Relaxed structures: amorphous SiO2/HfO2 with an oxide layer of 75% Ce and 25% Nd

Each slab has the added oxide between SiO2 below and HfO2 above. Learned potentials melted, quenched and relaxed it. DFT then relaxed only its middle, for up to 12 steps.

A slab (Ce6Hf24Nd2O111Si24), relaxed in r2SCAN:
167
Lattice="10.5 0 0 0 10.5 0 0 0 30" pbc="T T F"
O 8.124 0.929 5.495
O 7.974 6.078 5.639
O 9.106 3.44 5.696
O 7.489 8.835 5.713
O 5.513 0.102 5.809
O 0.269 1.223 5.767
Si 9.298 1.867 6.134
Si 7.098 10.354 6.157
O 2.879 0.58 6.308
O 4.642 2.486 6.4
Si 8.251 4.642 6.418
O 5.643 7.14 6.433
Si 7.268 7.373 6.393
O 6.774 4.021 6.618
O 1.047 9.253 6.572
Si 1.318 0.357 6.688
Si 4.408 0.924 6.692
O 4.247 4.987 6.655
O 2.831 7.26 6.752
Si 5.257 3.793 7.087
Si 4.265 6.544 7.075
Si 1.547 7.996 7.478
O 7.22 0.104 7.769
O 9.171 1.807 7.754
O 9.016 5.047 7.807
O 0.276 7.023 7.761
O 8.074 7.434 7.826
O 1.049 0.831 8.225
O 4.71 0.629 8.282
Si 9.333 6.546 8.381
O 5.75 8.758 8.586
O 5.366 3.629 8.699
O 4.401 6.579 8.697
Si 6.03 10.327 8.823
Si 10.263 1.562 8.906
O 2.059 8.61 8.886
O 0.244 3.098 9.095
O 2.837 3.448 9.259
Si 5.24 7.593 9.646
Si 4.327 3.512 9.924
O 9.581 6.818 9.929
Si 1.387 3.581 10.086
Si 2.726 8.986 10.317
O 6.064 0.155 10.395
O 9.914 0.954 10.378
O 6.523 7.039 10.474
O 3.323 10.482 10.474
O 0.764 4.96 10.698
O 4.073 8.098 10.667
O 4.464 2.205 10.878
O 4.528 4.708 11.009
Si 4.673 0.608 11.158
Si 10.076 5.983 11.221
O 1.346 2.457 11.324
O 1.54 8.783 11.369
Si 10.337 1.836 11.712
O 9.283 3.097 11.815
O 8.566 5.729 11.844
O 6.631 3.472 11.911
Si 7.265 6.757 11.923
Si 5.466 4.513 12.349
O 0.315 6.753 12.41
O 7.682 1.152 12.576
Si 7.876 2.758 12.647
O 4.73 0.426 12.732
O 7.577 8.111 12.732
O 6.172 5.901 12.775
Si 1.109 8.119 12.784
O 10.321 1.246 13.211
Ce 3.049 2.211 13.443
O 2.273 0.344 13.513
O 1.736 3.904 13.614
O 4.555 4.009 13.576
O 2.45 7.725 13.598
O 0.071 9.067 13.577
Ce 8.157 9.978 13.789
O 8.09 3.296 14.144
Nd 4.086 9.254 14.467
Ce 10.291 3.64 14.677
Ce 3 5.714 14.725
Hf 0.722 0.096 14.867
O 6.469 0.05 15.038
O 4.752 6.841 14.978
O 0.704 5.564 15.348
O 4.023 1.707 15.521
O 1.178 2.007 15.577
O 9.309 10.27 15.612
O 2.17 9.681 15.753
Hf 5.853 1.639 16.111
O 3.154 4.264 16.213
Nd 6.457 5.971 16.24
O 9.335 3.872 16.48
O 10.021 7.575 16.466
Si 0.715 6.56 16.629
O 2.193 7.208 16.664
O 4.538 8.974 16.701
O 6.191 3.508 16.795
Hf 2.568 2.603 17.115
O 7.339 7.946 17.108
Hf 9.228 8.944 17.66
Hf 2.618 9.175 17.665
O 5.493 0.809 17.814
O 2.763 0.759 18.006
O 0.468 5.706 18.033
O 4.93 5.828 18.009
O 0.498 9.875 18.032
Hf 6.007 9.246 18.079
O 7.828 10.31 18.225
O 0.961 2.964 18.298
Hf 9.634 4.066 18.393
O 7.711 5.104 18.374
O 3.911 2.923 18.737
Hf 5.661 3.978 18.724
O 4.165 9.268 19.101
O 9.098 2.365 19.24
O 9.344 7.681 19.317
O 2.025 7.916 19.259
Ce 0.669 1.025 19.541
Hf 4.301 0.984 19.622
O 6.276 7.809 19.564
O 6.226 2.455 19.844
Hf 7.747 6.501 19.838
Ce 4.151 6.918 19.752
Hf 7.698 1.053 19.87
Hf 0.73 6.601 19.887
O 9.569 5.226 20.285
O 2.419 5.528 20.318
O 6.004 10.438 20.31
O 9.437 -0.001 20.379
O 2.511 0.31 20.42
O 5.96 5.283 20.359
O 0.732 1.241 21.981
O 4.232 1.248 21.977
O 7.732 1.248 21.98
O 0.736 6.491 21.985
O 4.232 6.499 21.982
O 7.731 6.5 21.985
O 0.734 3.965 22.175
O 4.233 3.973 22.178
O 7.736 3.974 22.173
O 0.732 9.215 22.166
O 4.233 9.222 22.18
O 7.732 9.222 22.178
Hf 2.483 5.086 22.467
Hf 5.984 5.091 22.463
Hf 9.486 5.088 22.466
Hf 2.481 10.335 22.459
Hf 5.982 10.338 22.465
Hf 9.483 10.337 22.46
Hf 0.732 2.497 23.566
Hf 4.231 2.5 23.563
Hf 7.733 2.504 23.562
Hf 0.733 7.752 23.564
Hf 4.232 7.75 23.569
Hf 7.732 7.754 23.569
O 2.481 1.205 23.931
O 5.98 1.21 23.934
O 9.481 1.207 23.933
O 2.485 6.458 23.939
O 5.981 6.46 23.937
O 9.483 6.46 23.938
O 2.481 3.647 23.995
O 9.483 3.65 23.992
O 5.985 3.651 23.988
O 2.477 8.9 23.99
O 5.983 8.901 23.997
O 9.486 8.902 23.989

A slab (Ce6Hf24Nd2O111Si24), relaxed in r2SCAN:
167
Lattice="10.5 0 0 0 10.5 0 0 0 29" pbc="T T F"
O 4.651 5.591 5.029
O 7.371 4.934 5.057
O 6.246 7.569 5.243
O 1.428 1.684 5.304
O 9.384 2.866 5.298
O 2.756 3.813 5.265
Si 6.162 5.963 5.546
O 9.777 0.232 5.568
O 4.251 1.66 5.731
Si 3.29 5.213 5.847
Si 10.389 1.69 5.872
O 6.855 2.518 5.908
Si 8.045 3.649 5.885
O 2.093 6.323 5.859
O 6.211 10.37 5.869
Si 2.782 2.344 5.953
O 8.3 8.687 6.017
O 0.492 8.458 6.207
Si 6.706 8.83 6.189
Si 5.757 1.38 6.344
Si 9.676 9.382 6.452
Si 1.117 7.121 6.898
O 6.214 5.723 7.151
O 8.59 4.231 7.325
O 3.717 4.89 7.377
O 10.267 6.33 7.384
O 10.495 1.789 7.504
O 2.528 2.356 7.571
O 6.161 8.542 7.686
O 5.701 1.542 7.957
O 9.468 9.701 8.023
O 0.676 4.146 8.189
Si 9.78 4.975 8.15
Si 5.046 5.304 8.183
O 2.06 7.514 8.169
Si 1.121 2.605 8.345
O 5.538 3.985 9.038
O 4.882 6.621 9.113
O 7.474 6.939 9.124
Si 6.075 7.745 9.069
O 3.606 9.571 9.104
Si 5.816 2.399 9.339
Si 2.308 8.654 9.324
Si 9.938 9.485 9.532
O 1.035 9.661 9.519
O 9.341 5.35 9.687
O 7.363 2.118 9.844
O 1.464 2.241 9.855
O 9.672 7.996 10.119
Si 8.656 6.761 10.153
O 6.024 8.702 10.345
O 9.091 0.038 10.411
O 4.913 1.806 10.552
Si 8.461 1.454 10.822
O 9.648 2.572 10.8
O 2.546 8.018 10.804
Ce 4.587 10.088 10.993
Si 0.755 2.68 11.233
O 8.08 6.53 11.663
O 0.73 4.179 11.851
O 8.031 1.501 12.382
O 1.333 1.825 12.441
Nd 8.735 4.168 12.45
Si 2.652 7.805 12.407
O 5.906 10.477 12.555
O 6.387 4.033 12.7
O 3.724 6.663 12.653
O 3.294 9.246 12.961
O 1.215 7.603 13.085
O 8.604 8.804 13.092
Ce 5.33 2.213 13.234
Si 8.28 7.254 13.162
O 3.58 3.634 13.575
O 9.54 6.284 13.611
Hf 1.547 3.451 13.749
Hf 7.807 10.489 13.841
Ce 4.992 5.497 13.911
O 7.024 6.9 14.095
O 9.803 3.424 14.195
Si 0.55 6.651 14.225
O 3.725 0.987 14.369
O 1.417 5.34 14.4
Si 2.994 10.035 14.429
O 1.382 10.151 14.464
O 6.527 1.257 14.773
O 5.609 3.597 15.232
O 9.085 0.708 15.252
O 1.346 2.451 15.474
O 0.236 7.412 15.611
O 7.066 9.323 15.574
O 4.934 6.502 15.658
O 3.449 9.193 15.728
Hf 9.899 2.67 16.053
Hf 6.6 7.386 16.261
Ce 0.389 9.891 16.287
O 7.326 5.343 16.412
Ce 3.528 2.369 16.545
Si 6.587 3.91 16.52
Hf 6.856 0.532 16.693
O 7.686 2.666 16.803
O 2.653 4.168 16.968
O 10.042 4.346 17.248
O 2.333 0.636 17.335
O 4.999 0.579 17.307
O 9.401 8.794 17.331
Ce 9.871 6.506 17.549
O 10.393 1.353 17.559
O 5.408 3.748 17.634
O 5.37 8.257 17.607
Hf 3.647 9.438 17.758
O 1.637 8.731 17.859
O 7.641 7.292 18.166
O 7.828 0.226 18.398
O 1.204 6.17 18.74
Hf 1.934 4.305 18.785
O 3.201 2.531 18.959
Hf 1.454 1.157 19.175
Hf 8.541 8.991 19.232
Nd 8.774 2.188 19.286
O 3.657 7.815 19.345
O 0.564 3.004 19.491
Hf 5.643 7.262 19.477
Hf 5.096 3.554 19.591
O 10.097 7.785 19.636
Hf 1.646 8.019 19.709
O 6.668 2.547 19.838
O 6.278 5.325 19.831
O 2.821 10.203 19.776
O 10.252 0.057 19.882
O 3.413 4.972 19.936
O 6.722 8.768 20.112
O 1.492 1.349 21.523
O 4.987 1.347 21.517
O 8.495 1.35 21.515
O 1.492 6.597 21.52
O 4.99 6.598 21.519
O 8.493 6.601 21.517
O 1.49 4.075 21.713
O 4.987 4.077 21.708
O 8.489 4.079 21.71
O 1.493 9.324 21.711
O 4.989 9.326 21.715
O 8.492 9.33 21.711
Hf 3.239 5.196 22.004
Hf 6.739 5.195 22.003
Hf 10.239 5.195 22.003
Hf 3.24 10.445 22.008
Hf 6.74 10.444 22.002
Hf 10.243 10.446 22.004
Hf 1.49 2.611 23.105
Hf 4.988 2.61 23.098
Hf 8.49 2.609 23.098
Hf 1.49 7.86 23.102
Hf 4.99 7.859 23.103
Hf 8.491 7.862 23.099
O 3.241 1.322 23.477
O 6.741 1.32 23.468
O 10.24 1.321 23.474
O 3.24 3.763 23.53
O 6.737 3.76 23.524
O 10.238 3.762 23.528
O 3.24 6.57 23.475
O 6.742 6.571 23.471
O 10.241 6.572 23.471
O 3.239 9.012 23.535
O 6.74 9.011 23.528
O 10.241 9.013 23.529

A slab (Ce6Hf24Nd2O111Si24), relaxed in r2SCAN:
167
Lattice="10.5 0 0 0 10.5 0 0 0 30" pbc="T T F"
O 0.847 8.879 5.434
O 0.932 1.259 5.649
O 0.265 6.257 5.761
O 2.784 7.264 5.776
Si 1.23 7.497 6.204
Si 0.783 10.255 6.285
O 1.045 3.868 6.354
O 8.918 4.305 6.423
O 5.348 8.243 6.386
O 4.71 5.647 6.514
Si 4.135 7.156 6.633
Si 10.377 4.962 6.668
Si 1.398 2.364 6.778
O 9.794 10.191 6.881
O 8.168 1.87 7.004
O 2.973 2.084 7.08
O 4.761 0.127 7.17
O 6.418 3.913 7.201
O 2.071 10.156 7.303
Si 7.937 3.423 7.378
O 7.31 9.97 7.386
Si 5.804 9.42 7.454
Si 8.584 0.428 7.628
Si 3.33 0.616 7.71
Si 5.347 4.935 7.829
O 1.03 7.616 7.833
O 0.608 2.029 8.159
O 10.328 5.417 8.23
O 3.703 7.353 8.192
O 4.253 4.157 8.739
O 5.888 6.121 8.852
O 8.192 3.64 8.951
Si 0.256 6.779 8.998
O 5.713 8.797 8.958
O 9.165 0.664 9.15
Si 4.938 7.411 9.248
O 3.46 0.611 9.317
Si 10.477 1.523 9.553
O 9.465 7.529 9.652
O 5.493 2.338 10.239
Si 4.253 3.431 10.224
O 1.298 6.496 10.236
O 1.055 0.646 10.377
O 10.088 2.811 10.436
Si 8.687 3.6 10.478
Si 2.624 0.931 10.636
O 2.953 2.536 10.764
O 4.482 7.683 10.779
O 8.814 5.057 11.166
Si 9.122 7.964 11.189
O 8.801 9.511 11.246
O 4.417 4.586 11.333
O 7.633 2.948 11.505
Si 6.324 2.017 11.602
O 3.311 10.243 11.576
Si 1.297 6.888 11.821
O 6.937 0.55 11.873
Si 3.821 8.667 11.888
O 7.883 7.211 11.966
O 10.419 7.669 12.107
O 2.474 7.875 12.279
Si 8.367 10.495 12.447
Si 8.116 5.691 12.507
O 9.574 1.042 12.641
O 5.33 2.312 12.848
O 1.345 5.589 12.797
O 1.774 1.358 13.048
O 0.072 3.346 13.063
O 4.742 9.009 13.163
O 6.841 5.168 13.35
Si 0.264 1.779 13.457
Ce 4.577 4.423 13.493
Si 0.249 4.795 13.702
O 9.277 5.522 13.669
Ce 3.736 0.647 13.903
O 8.14 9.802 13.881
O 3.899 5.954 14.537
Ce 6.43 8.842 14.812
O 3.829 2.579 14.996
O 0.062 1.654 15.069
O 5.595 0.541 15.306
O 0.601 4.671 15.271
O 2.605 0.072 15.509
O 7.974 7.146 15.451
O 5.574 4.293 15.746
Ce 7.69 4.97 15.717
O 5.125 7.864 15.921
O 7.652 2.843 16.092
Hf 5.562 2.245 16.332
O 0.306 7.596 16.323
Ce 1.976 2.615 16.373
Hf 4.374 6.043 16.567
O 2.85 4.622 16.713
Nd 9.111 1.066 16.75
O 7.627 9.56 16.819
Hf 1.136 5.742 17.009
O 2.703 7.086 17.126
Hf 8.953 7.809 17.069
Nd 1.826 9.238 17.116
O 6.468 6.046 17.323
O 1.006 1.026 17.69
O 4.08 2.178 17.712
O 9.418 5.883 17.695
O 0.681 3.518 17.773
O 10.002 9.367 18.037
O 6.588 1.371 18.06
O 4.657 9.212 18.292
Hf 6.511 9.868 18.537
O 9.232 2.117 18.798
O 4.458 5.607 18.806
O 7.742 7.972 18.946
O 1.22 5.683 19.06
Hf 6.401 6.243 19.272
Hf 0.78 2.084 19.419
O 2.697 0.425 19.724
Hf 4.049 2.009 19.732
O 7.793 4.843 19.692
Hf 9.755 5.487 19.751
O 2.531 3.306 19.896
O 7.832 10.493 19.944
Ce 7.593 2.374 19.996
Hf 2.936 5.622 20.041
Hf 9.401 9.251 19.97
O 2.658 7.57 20.124
Hf 3.751 9.2 20.053
O 5.548 3.362 20.34
O 5.262 0.317 20.386
O 0.065 0.352 20.434
O 10.139 7.358 20.425
O 10.406 3.754 20.481
O 5.406 7.522 20.472
O 3.977 2.079 22.069
O 9.224 2.077 22.065
O 3.972 5.571 22.071
O 9.222 5.571 22.073
O 3.975 9.07 22.072
O 9.224 9.068 22.071
O 1.25 2.074 22.266
O 6.501 2.072 22.261
O 1.247 5.572 22.274
O 6.499 5.571 22.268
O 1.25 9.07 22.269
O 6.5 9.071 22.266
Hf 0.138 0.322 22.552
Hf 5.388 0.322 22.555
Hf 0.135 3.822 22.558
Hf 5.384 3.821 22.554
Hf 0.135 7.322 22.561
Hf 5.385 7.319 22.555
Hf 7.972 2.073 23.65
Hf 2.722 2.073 23.653
Hf 2.721 5.571 23.658
Hf 7.97 5.57 23.656
Hf 2.721 9.07 23.656
Hf 7.97 9.07 23.654
O 4.015 0.324 24.025
O 9.264 0.324 24.02
O 4.013 3.821 24.027
O 9.264 3.821 24.03
O 4.012 7.321 24.026
O 9.262 7.322 24.031
O 1.575 0.323 24.079
O 6.825 0.324 24.079
O 1.572 3.82 24.085
O 6.822 3.82 24.079
O 1.572 7.324 24.089
O 6.822 7.322 24.082
